Relaxed surfaces of TlCuO (I-4m2)

Miller indices refer to the conventional cell with roughly a = 9.0 Å, c = 5.3 Å. A slab's termination, or an adsorbate's site, needn't be the most stable one. Unless it was free, the lattice is the bulk crystal's, which may come from another functional.

A (001) slab (16 Cu, 16 O and 16 Tl atoms), relaxed in r2SCAN+U with the first 24 atoms held:
48
Lattice="8.6474 0 0 0 8.6474 0 0 0 24.7878" pbc="T T F"
O 1.837 4.324 10.264
O 6.81 4.324 10.264
Tl 0 2.526 10.829
Tl 0 6.121 10.829
Tl 2.526 0 10.895
Tl 6.121 0 10.895
Cu 3.06 3.06 10.862
Cu 5.587 3.06 10.862
Cu 3.06 5.587 10.862
Cu 5.587 5.587 10.862
O 4.324 1.837 11.46
O 4.324 6.81 11.46
O 2.487 0 13.328
O 6.161 0 13.328
Cu 1.264 1.264 13.926
Cu 7.384 1.264 13.926
Tl 4.324 1.797 13.893
Tl 4.324 6.85 13.893
Cu 1.264 7.384 13.926
Cu 7.384 7.384 13.926
Tl 1.797 4.324 13.958
Tl 6.85 4.324 13.958
O 0 2.487 14.524
O 0 6.161 14.524
O 2.633 0 7.652
O 6.014 0 7.652
Tl 1.76 4.324 7.799
Tl 6.888 4.324 7.799
Tl 4.324 1.779 7.867
Tl 4.324 6.868 7.867
Cu 1.3 1.245 7.993
Cu 7.347 1.245 7.993
Cu 1.3 7.402 7.993
Cu 7.347 7.402 7.993
O 0 2.502 8.394
O 0 6.145 8.394
O 1.822 4.324 16.394
O 6.826 4.324 16.394
Cu 3.078 3.024 16.795
Cu 5.569 3.024 16.795
Cu 3.078 5.624 16.795
Cu 5.569 5.624 16.795
Tl 2.545 0 16.921
Tl 6.103 0 16.921
Tl 0 2.564 16.988
Tl 0 6.083 16.988
O 4.324 1.69 17.135
O 4.324 6.957 17.135

A (103) slab (24 Cu, 24 O and 24 Tl atoms), relaxed in r2SCAN+U with the first 30 atoms held:
72
Lattice="8.6474 0 0 -4.3237 13.328 0 0 0 26.0752" pbc="T T F"
Tl 0 3.171 10.786
O 1.837 5.05 10.924
O 6.81 5.05 10.924
O 0 12.107 11.176
Tl 2.526 0.697 11.304
Tl 6.121 0.697 11.304
Tl 4.324 11.581 11.948
Cu -1.264 11.054 12.039
Cu 1.264 11.054 12.039
O 0 7.267 12.319
Cu -1.264 8.595 12.62
Cu 1.264 8.595 12.62
Tl 4.324 8.083 12.774
O -2.487 9.962 12.912
O 2.487 9.962 12.912
O 0 3.691 13.164
Tl -1.797 5.609 13.292
Tl 1.797 5.609 13.292
Tl 4.324 3.165 13.936
Cu 1.264 2.638 14.027
Cu 7.384 2.638 14.027
O 4.324 12.179 14.307
Cu 1.264 0.179 14.608
Cu 7.384 0.179 14.608
Tl 0 12.995 14.762
O 2.487 1.546 14.899
O 6.161 1.546 14.899
O 4.324 8.604 15.152
Tl -2.526 10.521 15.28
Tl 2.526 10.521 15.28
O 0 2.696 7.686
Tl 4.324 1.67 7.843
Tl 1.88 4.294 7.834
Tl 6.768 4.294 7.834
Cu 1.247 1.426 8.235
Cu 7.4 1.426 8.235
O 4.324 10.822 8.717
Cu -3.072 12.189 8.733
Cu 3.072 12.189 8.733
O 2.514 0.214 8.822
O 6.133 0.214 8.822
Tl 0 11.604 8.802
O 4.324 7.412 9.471
Tl -2.579 9.215 9.491
Tl 2.579 9.215 9.491
Tl 0 6.684 10.049
O 4.324 2.435 10.126
Cu 3.074 6.245 10.19
Cu 5.573 6.245 10.19
Cu 3.051 3.712 10.512
Cu 5.596 3.712 10.512
Tl 0 7.933 15.65
Cu 3.032 7.508 15.943
Cu 5.615 7.508 15.943
O 4.324 3.715 16.23
Cu 3.001 5.021 16.39
Cu 5.646 5.021 16.39
O -1.745 6.35 16.566
O 1.745 6.35 16.566
O 4.324 0.122 17.117
Tl 2.511 2.076 17.285
Tl 6.137 2.076 17.285
Cu -1.331 12.288 17.716
Cu 1.331 12.288 17.716
O 0 8.574 17.968
Cu -1.328 9.819 18.174
Cu 1.328 9.819 18.174
O -2.666 11.105 18.26
O 2.666 11.105 18.26
Tl 0 6.176 18.429
Tl 4.324 9.12 18.389
Tl 4.324 12.603 19.133
